Crystal record: La2CoNiCu2Si4 (P4mm)

La2CoNiCu2Si4 was modelled from LaNiCuSi2 (P4/nmm; itself a constructed crystal) by making a 1 + 1 superlattice of Ni and Co (100) planes (on the ordered crystal's own axes).

Structure relaxed by r2SCAN in the program VASP. Also run on that structure: OFR2 (VASP). Relaxed separately: PBEsol (VASP) and the machine-learned potential PET-OMat-S.

Computing times, on virtual CPUs of a shared AMD EPYC server
Method | k-points | One run
r2SCAN (VASP) | 7×7×3 | not given
r2SCAN (GPAW) | 7×7×3 | 13 min on 8 CPUs
PBEsol (VASP) | 7×7×3 | not given
LAK (VASP) | 7×7×3 | not given
OFR2 (VASP) | 7×7×3 | not given
PET-OMat-S | n/a | under 1 s on 1 CPU
PBEsol+DMFT (w2dynamics) | 8×8×4 | not given
One run is the wall time to compute the 10-atom cell from scratch, at fixed geometry with those k-points, plus any analysis of its bands, orbitals and charges, which differs between methods. DMFT's k-points and times are for primitive cells, which can have fewer atoms, and one run covers its bands and all the iterations of its loop.

The properties listed below are for a state with no moment on Co or Ni. OFR2 is an orbital-free form of r2SCAN, made for metals, which takes the density's Laplacian in place of the kinetic energy density. The density of states is a broadened average over interpolated bands, and can be 20% or more from the value at the Fermi level itself.

data_La2CoNiCu2Si4
_symmetry_space_group_name_H-M 'P4mm'
_symmetry_Int_Tables_number 99
_cell_length_a 4.118
_cell_length_b 4.118
_cell_length_c 9.707
_cell_angle_alpha 90
_cell_angle_beta 90
_cell_angle_gamma 90
loop_
_atom_site_label
_atom_site_fract_x
_atom_site_fract_y
_atom_site_fract_z
Si1 0 0.5 0.4971
Si2 0 0 0.1415
Si3 0.5 0.5 0.8636
Co1 0 0 0.3831
Ni1 0.5 0.5 0.6177
Cu1 0 0.5 0
La1 0 0 0.747
La2 0.5 0.5 0.253

Property | Method and value
Formation energy (eV/atom) | r2SCAN gives −0.650, PBEsol gives −0.712, PET-OMat-S gives −0.659
Volume per atom (Å³) | r2SCAN gives 16.46, PBEsol gives 16.07, PET-OMat-S gives 16.59
Bulk modulus (GPa) | PET-OMat-S gives 112
Density of states within 0.4 eV of E_F (states/eV per atom) | r2SCAN gives 0.50, PBEsol gives 0.55, OFR2 gives 0.54

It has no band gap in r2SCAN. Dynamical mean-field theory (PBEsol+DMFT in w2dynamics; U = 7.3 eV and J = 0.88 eV on Co d; U = 8.5 eV and J = 0.93 eV on Ni d; no 4f states) describes the paramagnet at 600 K. Such results depend on U and J. The paramagnet is a Fermi liquid. It has a mass enhancement of 1.1 and no large unscreened d moment.

At 0 K, PET-OMat-S finds no imaginary vibration in a supercell of 40 atoms.